Relaxed structures: Fm-3m Cu(100) on R-3m NaLuS2(10-14)

10 cells of Cu(100) on 2 of NaLuS2(10-14), with [021] along [1-210]; the film is strained by −0.8% and −3.1% in the plane and +2.5% along its normal. The learned potential PET-MAD placed the film on the substrate, for up to three pairs of terminations. DFT then relaxed up to 6 Å on each side of the interface, with the rest of the substrate held and the rest of the film rigid, and the same atoms of each slab alone.

The interface (Cu70Lu14Na14S28), relaxed in r2SCAN+rVV10:
126
Lattice="7.7297 0 0 0 7.9165 0 0 0 43.2" pbc="T T F"
S 1.936 6.633 6.663
S 5.801 6.633 6.663
Na 0.004 4.527 6.779
Na 3.869 4.527 6.779
S 1.935 2.329 6.891
S 5.8 2.329 6.891
Lu 0.002 0.44 6.991
Lu 3.867 0.44 6.991
Na 1.932 6.378 9.544
Na 5.797 6.378 9.544
S 0.001 0.579 9.56
S 3.866 0.579 9.56
Lu 1.933 2.466 9.563
Lu 5.798 2.466 9.563
S 0.001 4.301 9.66
S 3.865 4.301 9.66
Na 0 0.369 12.346
Na 3.865 0.369 12.346
S 1.932 2.478 12.258
S 5.797 2.478 12.258
Lu 0 4.328 12.346
Lu 3.865 4.328 12.346
S 1.932 6.177 12.435
S 5.797 6.177 12.435
S 0 4.365 15.023
S 3.865 4.365 15.023
Na 1.932 2.256 15.111
Na 5.797 2.256 15.111
Lu 1.932 6.214 15.111
Lu 5.797 6.214 15.111
S 0 0.148 15.199
S 3.865 0.148 15.199
S 1.932 6.252 17.787
S 5.797 6.252 17.787
Lu 0 0.185 17.875
Lu 3.865 0.185 17.875
Na 0 4.143 17.875
Na 3.865 4.143 17.875
S 1.932 2.034 17.964
S 5.797 2.034 17.964
S 0.003 0.232 20.528
S 3.863 0.231 20.536
Lu 1.937 2.088 20.629
Lu 5.794 2.08 20.632
Na 1.936 6.033 20.633
Na 5.795 6.03 20.632
S 3.868 3.925 20.73
S 7.728 3.927 20.693
S 1.925 2.125 23.315
S 5.809 2.098 23.318
Lu 0.001 3.988 23.324
Na 0.004 7.899 23.258
Na 3.858 7.898 23.271
Lu 3.866 3.986 23.407
S 1.927 5.823 23.523
S 5.804 5.809 23.527
Cu 6.964 2.299 25.729
Cu 1.6 3.043 25.708
Cu 6.156 4.703 25.724
Cu 0.807 5.482 25.732
Cu 3.119 6.214 25.737
Cu 5.456 7.074 25.727
Cu 2.333 0.692 25.812
Cu 4.646 1.552 25.766
Cu 0.028 7.856 25.992
Cu 3.877 3.866 26.056
Cu 0.021 3.894 27.497
Cu 3.898 7.825 27.539
Cu 6.171 0.724 27.615
Cu 0.782 1.547 27.626
Cu 5.476 3.09 27.65
Cu 2.301 4.678 27.65
Cu 4.66 5.506 27.637
Cu 6.983 6.232 27.619
Cu 1.596 7.037 27.636
Cu 3.104 2.256 27.653
Cu 2.34 0.708 29.478
Cu 4.658 1.503 29.475
Cu 6.983 2.3 29.477
Cu 1.556 3.097 29.47
Cu 3.885 3.882 29.483
Cu 6.21 4.675 29.469
Cu 0.787 5.469 29.481
Cu 3.116 6.261 29.481
Cu 5.436 7.056 29.476
Cu 0.02 7.846 29.478
Cu 6.205 0.717 31.331
Cu 0.794 1.509 31.331
Cu 3.113 2.3 31.331
Cu 5.431 3.092 31.331
Cu 0.021 3.884 31.331
Cu 2.34 4.676 31.331
Cu 4.659 5.467 31.331
Cu 6.977 6.259 31.331
Cu 1.567 7.05 31.331
Cu 3.886 7.842 31.331
Cu 2.34 0.719 33.133
Cu 4.659 1.51 33.133
Cu 6.978 2.302 33.133
Cu 1.567 3.094 33.133
Cu 3.886 3.885 33.133
Cu 6.205 4.677 33.133
Cu 0.794 5.469 33.133
Cu 3.113 6.26 33.133
Cu 5.432 7.052 33.133
Cu 0.021 7.843 33.133
Cu 6.203 0.716 34.951
Cu 0.792 1.508 34.951
Cu 3.111 2.3 34.951
Cu 5.43 3.091 34.951
Cu 0.019 3.883 34.951
Cu 2.338 4.675 34.951
Cu 4.657 5.466 34.951
Cu 6.976 6.258 34.951
Cu 1.565 7.05 34.951
Cu 3.884 7.841 34.951
Cu 2.338 0.717 36.717
Cu 4.657 1.508 36.717
Cu 6.976 2.3 36.717
Cu 1.565 3.092 36.717
Cu 3.884 3.883 36.717
Cu 6.203 4.675 36.717
Cu 0.792 5.467 36.717
Cu 3.111 6.258 36.717
Cu 5.43 7.05 36.717
Cu 0.019 7.842 36.717

The strained slab of Fm-3m Cu(100) alone (Cu70), relaxed in r2SCAN+rVV10:
70
Lattice="7.7297 0 0 0 7.9165 0 0 0 24" pbc="T T F"
Cu 2.344 0.723 6.533
Cu 4.661 1.518 6.533
Cu 6.98 2.309 6.533
Cu 1.571 3.098 6.533
Cu 3.889 3.891 6.533
Cu 6.207 4.684 6.533
Cu 0.797 5.474 6.533
Cu 3.117 6.265 6.533
Cu 5.434 7.06 6.533
Cu 0.024 7.85 6.533
Cu 6.208 0.725 8.305
Cu 0.797 1.516 8.305
Cu 3.116 2.308 8.306
Cu 5.435 3.1 8.306
Cu 0.024 3.891 8.305
Cu 2.343 4.683 8.306
Cu 4.662 5.475 8.306
Cu 6.981 6.267 8.305
Cu 1.57 7.057 8.305
Cu 3.889 7.849 8.306
Cu 2.343 0.725 10.158
Cu 4.662 1.516 10.158
Cu 6.981 2.308 10.158
Cu 1.57 3.1 10.158
Cu 3.889 3.891 10.158
Cu 6.208 4.683 10.158
Cu 0.797 5.475 10.158
Cu 3.116 6.266 10.158
Cu 5.435 7.058 10.158
Cu 0.024 7.85 10.157
Cu 6.208 0.725 12.003
Cu 0.797 1.516 12.003
Cu 3.116 2.308 12.003
Cu 5.435 3.1 12.003
Cu 0.025 3.891 12.003
Cu 2.343 4.683 12.003
Cu 4.662 5.475 12.003
Cu 6.981 6.266 12.003
Cu 1.57 7.058 12.003
Cu 3.889 7.85 12.003
Cu 2.344 0.726 13.805
Cu 4.662 1.518 13.805
Cu 6.981 2.309 13.805
Cu 1.571 3.101 13.805
Cu 3.889 3.893 13.805
Cu 6.208 4.684 13.805
Cu 0.798 5.476 13.805
Cu 3.116 6.268 13.805
Cu 5.435 7.059 13.805
Cu 0.025 7.851 13.805
Cu 6.207 0.724 15.623
Cu 0.796 1.516 15.623
Cu 3.115 2.307 15.623
Cu 5.434 3.099 15.623
Cu 0.023 3.891 15.623
Cu 2.342 4.682 15.623
Cu 4.661 5.474 15.623
Cu 6.98 6.265 15.623
Cu 1.569 7.057 15.623
Cu 3.888 7.849 15.623
Cu 2.342 0.724 17.389
Cu 4.661 1.516 17.389
Cu 6.979 2.308 17.389
Cu 1.569 3.099 17.389
Cu 3.888 3.891 17.389
Cu 6.207 4.683 17.389
Cu 0.796 5.474 17.389
Cu 3.115 6.266 17.389
Cu 5.434 7.058 17.389
Cu 0.023 7.849 17.389
